Relaxed structures from a DFT study of these cases:
- MoOCl4 adsorbed on a full inhibitor layer of aniline (bound by aniline + OH* → C6H6N* + H2O; 4.5 per nm²), less one molecule per cell, on amorphous Al2O3 with 7.2 OH per nm²
- the reaction [C6H6N]* + MoOCl4 → Cl* + [C6H6N]MoOCl3 at a full inhibitor layer of aniline (bound by aniline + OH* → C6H6N* + H2O; 4.5 per nm²), less one molecule per cell, on amorphous Al2O3 with 7.2 OH per nm²
- the reaction [C6H6N]* + MoOCl4 → Cl* + [C6H6N]MoOCl3 at a full inhibitor layer of aniline (bound by aniline + OH* → C6H6N* + H2O; 4.5 per nm²) on amorphous Al2O3 with 7.2 OH per nm²
- the reaction O-H* + MoOCl4 → O-MoOCl3* + HCl at a full inhibitor layer of aniline (bound by aniline + OH* → C6H6N* + H2O; 4.5 per nm²), less one molecule per cell, on amorphous Al2O3 with 7.2 OH per nm²
- the reaction O-H* + MoOCl4 → O-MoOCl3* + HCl at a full inhibitor layer of aniline (bound by aniline + OH* → C6H6N* + H2O; 4.5 per nm²) on amorphous Al2O3 with 7.2 OH per nm²
- MoOCl4 adsorbed on a full inhibitor layer of aniline (bound by aniline + OH* → C6H6N* + H2O; 4.5 per nm²) on amorphous Al2O3 with 7.2 OH per nm²

They can include metastable forms and reference structures, such as a clean host or a free molecule. Learned potentials proposed many of the starting structures, and made any amorphous part.

A slab (Al36C30Cl4H39MoN5O57), relaxed in r2SCAN+rVV10 with the first 52 atoms held:
172
Lattice="10.3634 0 0 -0.0736 10.699 0 0 0 32.5" pbc="T T F"
H 0.559 4.656 6
H 9.607 0.713 6.199
H 5.632 10.403 6.731
O 0.467 5.129 6.829
O 9.748 10.666 6.761
H 9.216 6.821 7.071
O 5.081 10.394 7.52
H 5.85 3.325 7.611
H 1.074 0.032 7.696
O 8.667 6.339 7.703
O 9.895 2.857 7.856
O 7.309 9.059 7.923
O 7.394 1.112 8.008
O 5.21 2.731 8.013
O 2.407 3.369 8.13
Al 9.449 4.684 8.081
Al 1.776 5.05 8.104
O 2.843 6.349 8.106
Al 8.641 10.293 8.097
O 1.708 0.529 8.281
Al 1.059 2.227 8.485
Al 5.694 1.061 8.626
O 7.882 4.029 8.639
O 9.609 8.793 8.656
Al 8.473 2.212 8.85
Al 5.698 9.097 8.78
Al 8.071 7.672 8.858
O 3.776 9.044 9.201
Al 3.864 3.176 9.336
O 0.419 4.942 9.326
O 9.387 0.712 9.424
Al 3.141 7.388 9.432
O 4.031 1.361 9.509
O 6.329 7.542 9.528
Al 2.936 10.63 9.5
O 5.972 10.427 9.972
Al 6.879 4.149 10.114
O 0.801 2.328 10.245
O 5.134 4.168 10.174
Al 10.305 8.272 10.16
O 1.593 7.613 10.329
O 9.011 7.104 10.36
O 7.605 2.534 10.503
O 2.728 4.054 10.619
Al 0.226 0.58 10.739
O 4.096 6.629 10.674
Al 0.954 4.024 10.781
O 1.936 10.629 10.955
O 7.274 5.504 11.122
Al 5.875 6.843 11.183
O 9.971 9.604 11.252
Al 4.009 4.947 11.604
Al 5.867 10.109 11.638
Al 8.895 5.933 11.712
O 10.07 4.551 11.954
Al 7.998 1.806 12.089
Al 1.992 7.283 12.08
O 9.72 1.31 12.21
O 6.37 8.461 12.219
O 4.381 10.561 12.504
O 6.871 0.531 12.591
O 2.492 5.663 12.566
O 5.242 5.958 12.614
O 0.283 7.425 12.661
Al 2.545 10.399 12.679
O 4.471 3.584 12.788
Al 10.099 9.123 12.903
O 7.573 3.111 13.149
O 2.743 8.547 13.061
O 2.317 1.419 13.331
O 8.633 5.924 13.517
O 0.876 10.239 13.529
Al 0.362 1.221 13.727
Al 3.515 2.54 13.816
Al 5.991 3.376 13.756
Al 9.733 4.346 13.822
Al 7.097 8.559 13.91
Al 5.418 0.24 14.022
O 8.844 8.577 13.978
Al 2.281 5.411 14.298
Al 5.162 6.182 14.312
O 0.262 2.889 14.354
O 5.093 1.919 14.495
O 0.58 5.514 14.538
Al 9.964 7.031 14.474
O 2.617 3.738 14.798
O 6.51 7.173 14.794
H 1.662 3.365 14.857
O 6.028 4.73 14.912
O 3.519 6.584 14.869
Al 2.877 8.34 14.94
O 4.025 9.883 14.907
O 6.689 10.053 14.852
O 9.416 0.882 14.991
Al 7.651 5.599 15.098
O 1.025 8.038 15.157
O 8.658 4.124 15.305
Al 8.112 0.057 15.841
Al 9.333 2.552 15.816
H 4.131 9.88 15.878
H 1.968 1.42 16.002
H 6.817 2.162 16.149
N 8.867 6.715 16.085
H 0.963 8.09 16.123
H 8.463 7.63 16.316
N 7.607 1.739 16.635
N 2.933 8.623 16.842
H 4.066 0.645 17.031
H 1.043 6.277 17.049
N 8.69 9.558 17.048
C 2.103 1.505 17.077
H 4.534 6.472 17.075
H 2.452 9.479 17.115
H 9.703 9.532 17.109
N 0.004 2.721 17.321
C 9.276 6.155 17.356
H 6.088 9.497 17.583
C 3.272 1.034 17.659
H 5.548 3.057 17.717
C 0.243 6.03 17.737
C 1.119 2.147 17.861
C 7.366 1.953 18.036
H 9.875 3.242 18.042
H 7.231 5.883 17.97
C 4.069 6.792 17.999
C 3.216 7.909 17.995
C 8.277 5.764 18.249
C 8.115 9.199 18.266
C 6.724 9.242 18.43
C 6.248 2.673 18.455
H 9.124 0.901 18.696
C 3.476 1.09 19.032
C 8.249 1.457 18.999
C 0.57 5.564 19.006
H 5.05 5.287 19.144
C 4.362 6.123 19.177
C 2.668 8.308 19.232
H 9.986 8.761 19.237
C 1.351 2.206 19.256
H 1.612 5.476 19.286
H 2.015 9.176 19.264
C 8.908 8.821 19.357
H 4.386 0.704 19.47
C 8.599 5.296 19.514
C 6.155 8.971 19.664
C 2.496 1.684 19.823
C 6 2.859 19.811
H 5.081 9.023 19.778
H 0.598 2.667 19.885
C 9.933 5.208 19.901
H 5.102 3.379 20.121
H 7.81 5.011 20.197
C 7.998 1.652 20.348
C 3.816 6.529 20.39
C 2.964 7.631 20.404
C 8.331 8.533 20.58
C 6.951 8.618 20.748
C 6.869 2.347 20.765
H 2.634 1.747 20.895
H 10.189 4.854 20.893
H 8.683 1.238 21.078
O 0.588 10.234 21.221
H 4.054 6.005 21.308
H 2.525 7.965 21.337
H 8.962 8.242 21.411
H 6.5 8.41 21.71
H 6.668 2.48 21.821
Mo 0.758 10.494 22.846
Cl 0.769 2.103 23.036
Cl 3.038 10.663 23.152
Cl 0.93 8.368 23.724
Cl 8.974 10.517 23.673

A slab (Al36C30Cl4H39MoN5O57), relaxed in r2SCAN+rVV10 with the first 52 atoms held:
172
Lattice="10.3634 0 0 -0.0736 10.699 0 0 0 32.5" pbc="T T F"
H 0.559 4.656 6
H 9.607 0.713 6.199
H 5.632 10.403 6.731
O 0.467 5.129 6.829
O 9.748 10.666 6.761
H 9.216 6.821 7.071
O 5.081 10.394 7.52
H 5.85 3.325 7.611
H 1.074 0.032 7.696
O 8.667 6.339 7.703
O 9.895 2.857 7.856
O 7.309 9.059 7.923
O 7.394 1.112 8.008
O 5.21 2.731 8.013
O 2.407 3.369 8.13
Al 9.449 4.684 8.081
Al 1.776 5.05 8.104
O 2.843 6.349 8.106
Al 8.641 10.293 8.097
O 1.708 0.529 8.281
Al 1.059 2.227 8.485
Al 5.694 1.061 8.626
O 7.882 4.029 8.639
O 9.609 8.793 8.656
Al 8.473 2.212 8.85
Al 5.698 9.097 8.78
Al 8.071 7.672 8.858
O 3.776 9.044 9.201
Al 3.864 3.176 9.336
O 0.419 4.942 9.326
O 9.387 0.712 9.424
Al 3.141 7.388 9.432
O 4.031 1.361 9.509
O 6.329 7.542 9.528
Al 2.936 10.63 9.5
O 5.972 10.427 9.972
Al 6.879 4.149 10.114
O 0.801 2.328 10.245
O 5.134 4.168 10.174
Al 10.305 8.272 10.16
O 1.593 7.613 10.329
O 9.011 7.104 10.36
O 7.605 2.534 10.503
O 2.728 4.054 10.619
Al 0.226 0.58 10.739
O 4.096 6.629 10.674
Al 0.954 4.024 10.781
O 1.936 10.629 10.955
O 7.274 5.504 11.122
Al 5.875 6.843 11.183
O 9.971 9.604 11.252
Al 4.009 4.947 11.604
Al 5.864 10.109 11.639
Al 8.893 5.932 11.712
O 10.072 4.555 11.955
Al 7.996 1.804 12.09
Al 1.995 7.288 12.084
O 9.72 1.314 12.206
O 6.368 8.46 12.218
O 4.38 10.56 12.509
O 6.871 0.525 12.596
O 2.492 5.664 12.563
O 5.245 5.956 12.612
O 0.291 7.433 12.671
Al 2.541 10.398 12.683
O 4.472 3.584 12.787
Al 10.098 9.128 12.903
O 7.568 3.109 13.148
O 2.744 8.55 13.072
O 2.315 1.421 13.328
O 8.637 5.93 13.515
O 0.871 10.245 13.533
Al 0.359 1.23 13.723
Al 3.515 2.539 13.812
Al 5.99 3.376 13.757
Al 9.74 4.356 13.824
Al 7.099 8.556 13.905
Al 5.419 0.237 14.025
O 8.845 8.58 13.979
Al 2.284 5.409 14.293
Al 5.165 6.18 14.309
O 0.267 2.898 14.356
O 5.091 1.917 14.496
O 0.585 5.522 14.54
Al 9.974 7.042 14.48
H 1.65 3.365 14.835
O 2.613 3.736 14.791
O 6.514 7.172 14.793
O 6.029 4.731 14.912
O 3.522 6.579 14.861
O 4.03 9.88 14.92
O 6.688 10.041 14.859
O 9.393 0.903 14.967
Al 2.889 8.333 14.957
Al 7.652 5.607 15.095
O 1.037 8.049 15.18
O 8.654 4.13 15.298
Al 8.114 0.056 15.83
Al 9.303 2.555 15.81
H 4.168 9.86 15.886
H 1.929 1.496 15.977
H 6.778 2.13 16.136
N 8.877 6.713 16.087
H 0.958 8.096 16.144
H 8.482 7.629 16.326
N 7.573 1.724 16.626
N 3.005 8.569 16.864
H 4.015 0.681 16.987
H 1.058 6.253 17.024
H 4.546 6.356 16.995
N 8.814 9.604 17.01
H 9.825 9.697 17.025
C 2.041 1.501 17.056
H 2.553 9.427 17.176
N 10.308 2.701 17.332
C 9.294 6.139 17.35
C 3.204 1.008 17.627
H 6.273 9.128 17.599
H 5.464 2.971 17.706
C 0.265 5.998 17.715
C 1.041 2.087 17.862
C 4.116 6.667 17.938
C 7.308 1.911 18.028
H 7.254 5.869 17.982
C 3.304 7.813 17.989
H 9.809 3.2 18.062
C 8.302 5.741 18.248
C 8.335 9.162 18.238
C 6.168 2.596 18.446
C 6.96 8.974 18.43
H 9.079 0.89 18.693
C 3.381 0.972 19.004
C 8.189 1.421 18.995
H 5.061 5.084 19.002
C 0.602 5.506 18.971
C 4.407 5.943 19.083
H 1.646 5.405 19.237
H 10.274 9.048 19.167
C 1.238 2.043 19.262
C 2.811 8.19 19.257
C 9.205 8.915 19.31
H 2.199 9.083 19.338
H 4.29 0.572 19.429
C 8.634 5.25 19.501
C 6.473 8.594 19.669
C 2.372 1.484 19.818
C 5.906 2.763 19.802
H 5.409 8.469 19.805
H 0.469 2.463 19.901
C 9.972 5.143 19.871
H 4.992 3.256 20.113
H 7.849 4.957 20.187
C 7.925 1.598 20.345
C 3.905 6.32 20.324
C 3.104 7.458 20.397
C 8.71 8.528 20.543
C 7.339 8.374 20.735
C 6.781 2.27 20.759
H 2.479 1.462 20.896
H 10.237 4.774 20.854
H 8.613 1.186 21.075
H 4.144 5.755 21.217
H 2.704 7.782 21.351
H 9.4 8.351 21.36
O 4.842 10.388 21.47
H 6.948 8.083 21.703
H 6.565 2.392 21.813
Cl 2.111 10.092 23.029
Mo 4.398 10.461 23.059
Cl 3.936 1.994 23.359
Cl 4.592 8.284 23.784
Cl 6.424 0.208 24.182

A slab (Al36C30Cl4H39MoN5O57), relaxed in r2SCAN+rVV10 with the first 52 atoms held:
172
Lattice="10.3634 0 0 -0.0736 10.699 0 0 0 32.5" pbc="T T F"
H 0.559 4.656 6
H 9.607 0.713 6.199
H 5.632 10.403 6.731
O 0.467 5.129 6.829
O 9.748 10.666 6.761
H 9.216 6.821 7.071
O 5.081 10.394 7.52
H 5.85 3.325 7.611
H 1.074 0.032 7.696
O 8.667 6.339 7.703
O 9.895 2.857 7.856
O 7.309 9.059 7.923
O 7.394 1.112 8.008
O 5.21 2.731 8.013
O 2.407 3.369 8.13
Al 9.449 4.684 8.081
Al 1.776 5.05 8.104
O 2.843 6.349 8.106
Al 8.641 10.293 8.097
O 1.708 0.529 8.281
Al 1.059 2.227 8.485
Al 5.694 1.061 8.626
O 7.882 4.029 8.639
O 9.609 8.793 8.656
Al 8.473 2.212 8.85
Al 5.698 9.097 8.78
Al 8.071 7.672 8.858
O 3.776 9.044 9.201
Al 3.864 3.176 9.336
O 0.419 4.942 9.326
O 9.387 0.712 9.424
Al 3.141 7.388 9.432
O 4.031 1.361 9.509
O 6.329 7.542 9.528
Al 2.936 10.63 9.5
O 5.972 10.427 9.972
Al 6.879 4.149 10.114
O 0.801 2.328 10.245
O 5.134 4.168 10.174
Al 10.305 8.272 10.16
O 1.593 7.613 10.329
O 9.011 7.104 10.36
O 7.605 2.534 10.503
O 2.728 4.054 10.619
Al 0.226 0.58 10.739
O 4.096 6.629 10.674
Al 0.954 4.024 10.781
O 1.936 10.629 10.955
O 7.274 5.504 11.122
Al 5.875 6.843 11.183
O 9.971 9.604 11.252
Al 4.009 4.947 11.604
Al 5.864 10.111 11.639
Al 8.893 5.934 11.711
O 10.069 4.554 11.953
Al 7.997 1.805 12.089
Al 1.994 7.284 12.081
O 9.719 1.311 12.207
O 6.368 8.463 12.22
O 4.381 10.568 12.508
O 6.872 0.527 12.594
O 2.489 5.66 12.563
O 5.244 5.956 12.611
O 0.287 7.428 12.665
Al 2.544 10.399 12.679
O 4.471 3.585 12.794
Al 10.1 9.125 12.903
O 2.743 8.549 13.063
O 7.572 3.109 13.151
O 2.318 1.419 13.335
O 8.634 5.928 13.515
O 0.875 10.243 13.529
Al 0.363 1.227 13.722
Al 3.518 2.536 13.823
Al 5.992 3.375 13.761
Al 9.733 4.354 13.821
Al 7.099 8.564 13.91
Al 5.428 0.239 14.027
O 8.847 8.58 13.977
O 0.259 2.896 14.348
Al 2.281 5.405 14.294
Al 5.164 6.182 14.308
O 5.097 1.916 14.5
O 0.582 5.519 14.541
Al 9.971 7.038 14.478
O 2.616 3.734 14.803
O 6.509 7.178 14.79
H 1.661 3.362 14.859
O 6.03 4.733 14.913
O 3.519 6.575 14.857
Al 2.888 8.329 14.945
O 4.06 9.854 14.908
O 6.705 10.058 14.862
O 9.419 0.893 14.99
Al 7.65 5.608 15.096
O 1.035 8.044 15.166
O 8.655 4.131 15.304
Al 8.13 0.057 15.85
Al 9.329 2.561 15.809
H 4.207 9.794 15.874
H 1.86 1.304 15.996
N 8.864 6.727 16.08
H 0.97 8.091 16.132
H 6.817 2.15 16.217
H 8.464 7.646 16.301
N 7.629 1.733 16.669
N 2.995 8.584 16.845
H 3.985 0.549 16.974
C 2.064 1.489 17.047
H 4.481 6.336 17.023
N 8.757 9.571 17.043
H 1.033 6.293 17.057
H 2.542 9.446 17.143
H 9.771 9.58 17.089
N 0.011 2.772 17.304
C 9.265 6.187 17.361
C 3.251 1.035 17.603
H 6.17 9.364 17.567
C 0.231 6.067 17.748
C 1.145 2.229 17.824
H 5.623 3.053 17.84
H 9.911 3.341 18.007
H 7.217 5.938 17.977
C 4.06 6.677 17.959
C 3.266 7.835 17.986
C 7.446 1.939 18.082
C 8.262 5.82 18.26
C 8.205 9.204 18.267
C 6.813 9.163 18.423
C 6.351 2.665 18.549
H 9.23 0.886 18.672
C 3.548 1.224 18.946
C 8.366 1.44 19.009
C 0.552 5.631 19.028
H 4.979 5.103 19.061
C 4.344 5.978 19.124
C 1.467 2.423 19.189
C 2.771 8.246 19.239
H 1.593 5.545 19.312
H 10.095 8.908 19.261
H 2.173 9.151 19.301
H 4.468 0.847 19.37
C 9.014 8.893 19.369
C 8.579 5.38 19.535
C 2.644 1.942 19.719
C 6.252 8.86 19.652
H 0.77 2.964 19.816
H 5.176 8.846 19.758
C 6.161 2.85 19.914
C 9.912 5.296 19.928
H 7.788 5.114 20.223
H 5.281 3.376 20.267
C 8.175 1.634 20.368
C 3.851 6.396 20.355
C 3.06 7.541 20.398
C 8.444 8.571 20.589
H 2.894 2.182 20.748
C 7.061 8.561 20.743
C 7.066 2.335 20.832
H 10.165 4.962 20.927
H 8.896 1.222 21.065
H 4.082 5.847 21.26
H 2.665 7.9 21.341
H 9.087 8.33 21.426
H 6.614 8.321 21.7
H 6.903 2.469 21.894
Cl 1.053 10.274 21.852
Cl 4.203 10.587 22.228
Cl 0.751 2.563 22.837
Mo 2.457 1.017 23.081
Cl 3.876 2.846 23.243
O 2.313 0.476 24.631

A slab (Al36C30Cl4H39MoN5O57, net moment 1 μB), relaxed in r2SCAN+rVV10 with the first 52 atoms held:
172
Lattice="10.3634 0 0 -0.0736 10.699 0 0 0 32.5" pbc="T T F"
H 0.559 4.656 6
H 9.607 0.713 6.199
H 5.632 10.403 6.731
O 0.467 5.129 6.829
O 9.748 10.666 6.761
H 9.216 6.821 7.071
O 5.081 10.394 7.52
H 5.85 3.325 7.611
H 1.074 0.032 7.696
O 8.667 6.339 7.703
O 9.895 2.857 7.856
O 7.309 9.059 7.923
O 7.394 1.112 8.008
O 5.21 2.731 8.013
O 2.407 3.369 8.13
Al 9.449 4.684 8.081
Al 1.776 5.05 8.104
O 2.843 6.349 8.106
Al 8.641 10.293 8.097
O 1.708 0.529 8.281
Al 1.059 2.227 8.485
Al 5.694 1.061 8.626
O 7.882 4.029 8.639
O 9.609 8.793 8.656
Al 8.473 2.212 8.85
Al 5.698 9.097 8.78
Al 8.071 7.672 8.858
O 3.776 9.044 9.201
Al 3.864 3.176 9.336
O 0.419 4.942 9.326
O 9.387 0.712 9.424
Al 3.141 7.388 9.432
O 4.031 1.361 9.509
O 6.329 7.542 9.528
Al 2.936 10.63 9.5
O 5.972 10.427 9.972
Al 6.879 4.149 10.114
O 0.801 2.328 10.245
O 5.134 4.168 10.174
Al 10.305 8.272 10.16
O 1.593 7.613 10.329
O 9.011 7.104 10.36
O 7.605 2.534 10.503
O 2.728 4.054 10.619
Al 0.226 0.58 10.739
O 4.096 6.629 10.674
Al 0.954 4.024 10.781
O 1.936 10.629 10.955
O 7.274 5.504 11.122
Al 5.875 6.843 11.183
O 9.971 9.604 11.252
Al 4.009 4.947 11.604
Al 5.867 10.109 11.638
Al 8.894 5.933 11.712
O 10.069 4.551 11.953
Al 7.998 1.806 12.089
Al 1.991 7.283 12.08
O 9.72 1.31 12.21
O 6.37 8.461 12.219
O 4.381 10.562 12.503
O 6.87 0.531 12.59
O 2.492 5.663 12.567
O 5.242 5.958 12.614
O 0.283 7.424 12.66
Al 2.544 10.399 12.679
O 4.472 3.584 12.787
Al 10.099 9.122 12.903
O 7.573 3.111 13.15
O 2.742 8.547 13.061
O 2.316 1.419 13.332
O 8.633 5.923 13.517
O 0.876 10.239 13.529
Al 0.362 1.22 13.727
Al 3.516 2.539 13.816
Al 5.991 3.375 13.756
Al 9.732 4.345 13.822
Al 7.096 8.558 13.909
Al 5.417 0.24 14.021
O 8.844 8.577 13.978
Al 2.28 5.412 14.298
Al 5.162 6.181 14.312
O 0.261 2.888 14.356
O 5.093 1.918 14.494
O 0.58 5.514 14.538
Al 9.963 7.03 14.475
O 2.617 3.738 14.797
O 6.51 7.173 14.794
H 1.661 3.365 14.855
O 6.028 4.73 14.912
O 3.518 6.584 14.868
Al 2.877 8.34 14.939
O 4.027 9.882 14.905
O 6.689 10.052 14.85
O 9.417 0.88 14.992
Al 7.65 5.599 15.099
O 1.025 8.037 15.156
O 8.658 4.124 15.305
Al 8.11 0.057 15.84
Al 9.329 2.552 15.814
H 4.133 9.877 15.876
H 1.955 1.418 15.998
H 6.817 2.16 16.146
N 8.868 6.713 16.086
H 0.964 8.089 16.122
H 8.462 7.627 16.319
N 7.607 1.739 16.632
N 2.93 8.627 16.839
H 4.061 0.651 17.019
H 1.047 6.281 17.047
N 8.686 9.554 17.047
C 2.099 1.511 17.071
H 4.539 6.482 17.077
H 2.447 9.483 17.11
H 9.699 9.522 17.106
N 0 2.723 17.325
C 9.28 6.152 17.356
C 3.272 1.047 17.649
H 6.084 9.507 17.587
H 5.551 3.066 17.71
C 0.249 6.032 17.735
C 1.121 2.16 17.86
C 7.365 1.956 18.034
H 9.871 3.244 18.046
H 7.238 5.873 17.973
C 4.074 6.804 18
C 3.219 7.918 17.995
C 8.285 5.758 18.251
C 8.113 9.196 18.264
C 6.25 2.681 18.45
C 6.721 9.248 18.431
H 9.121 0.901 18.697
C 3.484 1.116 19.02
C 8.246 1.46 18.998
C 0.579 5.571 19.006
H 5.062 5.307 19.151
C 4.372 6.143 19.181
C 2.672 8.323 19.231
H 9.984 8.748 19.228
C 1.364 2.235 19.252
H 1.622 5.489 19.285
H 2.015 9.188 19.261
C 8.908 8.81 19.351
H 4.396 0.731 19.457
C 8.61 5.293 19.516
C 6.156 8.981 19.667
C 2.514 1.72 19.814
C 6.002 2.87 19.806
H 5.083 9.042 19.787
H 0.615 2.695 19.886
C 9.945 5.212 19.903
H 5.104 3.392 20.114
H 7.824 5.005 20.201
C 7.996 1.659 20.347
C 3.827 6.553 20.394
C 2.972 7.653 20.406
C 8.334 8.527 20.576
C 6.955 8.624 20.748
C 6.868 2.358 20.761
H 2.658 1.789 20.885
H 10.203 4.862 20.896
H 8.678 1.247 21.08
O 0.565 10.316 21.107
H 4.068 6.034 21.313
H 2.538 7.992 21.339
H 8.966 8.237 21.407
H 6.507 8.424 21.713
H 6.666 2.49 21.817
Mo 0.736 10.549 22.74
Cl 0.748 2.166 22.956
Cl 3.098 0.013 23.061
Cl 0.905 8.401 23.587
Cl 8.95 10.565 23.585

A slab (Al36C30Cl3H38MoN5O57), relaxed in r2SCAN+rVV10 with the first 52 atoms held:
170
Lattice="10.3634 0 0 -0.0736 10.699 0 0 0 32.5" pbc="T T F"
H 0.559 4.656 6
H 9.607 0.713 6.199
H 5.632 10.403 6.731
O 0.467 5.129 6.829
O 9.748 10.666 6.761
H 9.216 6.821 7.071
O 5.081 10.394 7.52
H 5.85 3.325 7.611
H 1.074 0.032 7.696
O 8.667 6.339 7.703
O 9.895 2.857 7.856
O 7.309 9.059 7.923
O 7.394 1.112 8.008
O 5.21 2.731 8.013
O 2.407 3.369 8.13
Al 9.449 4.684 8.081
Al 1.776 5.05 8.104
O 2.843 6.349 8.106
Al 8.641 10.293 8.097
O 1.708 0.529 8.281
Al 1.059 2.227 8.485
Al 5.694 1.061 8.626
O 7.882 4.029 8.639
O 9.609 8.793 8.656
Al 8.473 2.212 8.85
Al 5.698 9.097 8.78
Al 8.071 7.672 8.858
O 3.776 9.044 9.201
Al 3.864 3.176 9.336
O 0.419 4.942 9.326
O 9.387 0.712 9.424
Al 3.141 7.388 9.432
O 4.031 1.361 9.509
O 6.329 7.542 9.528
Al 2.936 10.63 9.5
O 5.972 10.427 9.972
Al 6.879 4.149 10.114
O 0.801 2.328 10.245
O 5.134 4.168 10.174
Al 10.305 8.272 10.16
O 1.593 7.613 10.329
O 9.011 7.104 10.36
O 7.605 2.534 10.503
O 2.728 4.054 10.619
Al 0.226 0.58 10.739
O 4.096 6.629 10.674
Al 0.954 4.024 10.781
O 1.936 10.629 10.955
O 7.274 5.504 11.122
Al 5.875 6.843 11.183
O 9.971 9.604 11.252
Al 4.009 4.947 11.604
Al 8.906 5.93 11.719
Al 5.891 10.133 11.661
O 10.065 4.528 11.962
Al 8.061 1.821 12.083
Al 2.018 7.321 12.064
O 9.765 1.276 12.249
O 6.414 8.469 12.211
O 2.494 5.688 12.524
O 6.93 0.567 12.597
O 5.212 5.974 12.647
O 4.452 10.608 12.613
O 4.526 3.547 12.669
O 0.284 7.39 12.694
Al 2.587 10.314 12.675
O 2.837 8.592 12.81
Al 10.078 9.081 12.893
O 7.706 3.176 13.142
O 2.307 1.32 13.314
O 8.619 5.89 13.532
Al 6.048 3.447 13.637
Al 3.571 2.451 13.668
O 0.859 10.114 13.67
Al 0.372 1.134 13.799
Al 9.63 4.253 13.813
Al 7.097 8.521 13.906
O 8.863 8.524 14.034
Al 5.524 0.343 14.06
Al 2.212 5.312 14.179
O 5.212 2.036 14.408
O 0.218 2.825 14.42
Al 5.093 6.171 14.357
O 2.55 3.645 14.477
Al 9.991 6.966 14.515
H 1.591 3.245 14.583
O 0.542 5.429 14.565
O 6.464 7.162 14.799
H 1.305 8.739 14.845
O 6.706 10.013 14.844
O 6.045 4.727 14.856
O 9.374 0.841 15.048
Al 7.626 5.591 15.089
O 3.442 6.237 15.095
O 1.167 7.868 15.281
O 4.115 10.556 15.27
O 8.667 4.116 15.386
H 6.899 2.168 15.771
Al 8.051 0.048 15.892
Al 9.322 2.522 15.907
N 8.808 6.75 16.097
H 8.406 7.685 16.159
Al 2.542 7.249 16.295
N 7.486 1.787 16.513
Cl 2.585 2.01 16.609
H 5.33 3.335 16.677
Mo 3.517 0.028 16.926
Cl 4.317 8.307 17.037
H 9.572 9.346 17.062
N 8.616 9.648 17.206
C 8.493 6.198 17.396
H 9.975 1.025 17.482
N 10.261 2.007 17.479
H 6.723 7.398 17.452
C 5.696 3.015 17.644
H 10.109 4.806 17.595
Cl 1.46 9.802 17.561
C 6.843 2.224 17.719
H 0.754 6.582 17.708
N 1.767 6.566 17.774
C 7.308 6.657 17.979
C 9.224 5.219 18.058
H 6.202 10.026 18.126
O 4.493 0.376 18.237
H 1.504 4.057 18.313
C 8.199 9.394 18.508
C 0.434 2.227 18.738
H 4.069 3.902 18.705
C 4.986 3.335 18.79
H 4.236 6.213 18.784
C 6.875 9.638 18.873
C 7.313 1.85 18.974
H 8.221 1.278 19.061
C 1.26 3.315 19.064
C 2.138 6.559 19.118
C 6.922 6.237 19.236
H 10.105 8.72 19.248
C 8.817 4.785 19.318
H 10 0.381 19.514
C 3.469 6.391 19.526
C 9.068 8.911 19.494
C 0.219 1.264 19.745
H 6.047 6.678 19.684
H 9.406 4.043 19.838
H 0.125 6.762 19.839
C 7.688 5.31 19.923
C 5.422 2.902 20.036
C 6.603 2.177 20.119
C 1.166 6.698 20.122
C 6.423 9.419 20.162
C 1.797 3.438 20.336
H 5.387 9.635 20.4
H 2.437 4.279 20.558
C 8.617 8.688 20.786
H 4.85 3.139 20.926
H 7.399 4.979 20.913
C 3.806 6.409 20.873
C 0.737 1.402 21.018
H 6.979 1.843 21.08
C 7.293 8.94 21.135
H 4.839 6.262 21.167
C 1.534 2.5 21.327
C 1.51 6.708 21.463
H 9.314 8.314 21.528
H 0.531 0.637 21.758
C 2.838 6.578 21.855
H 6.947 8.765 22.147
H 0.729 6.799 22.209
H 1.963 2.615 22.316
H 3.111 6.585 22.903
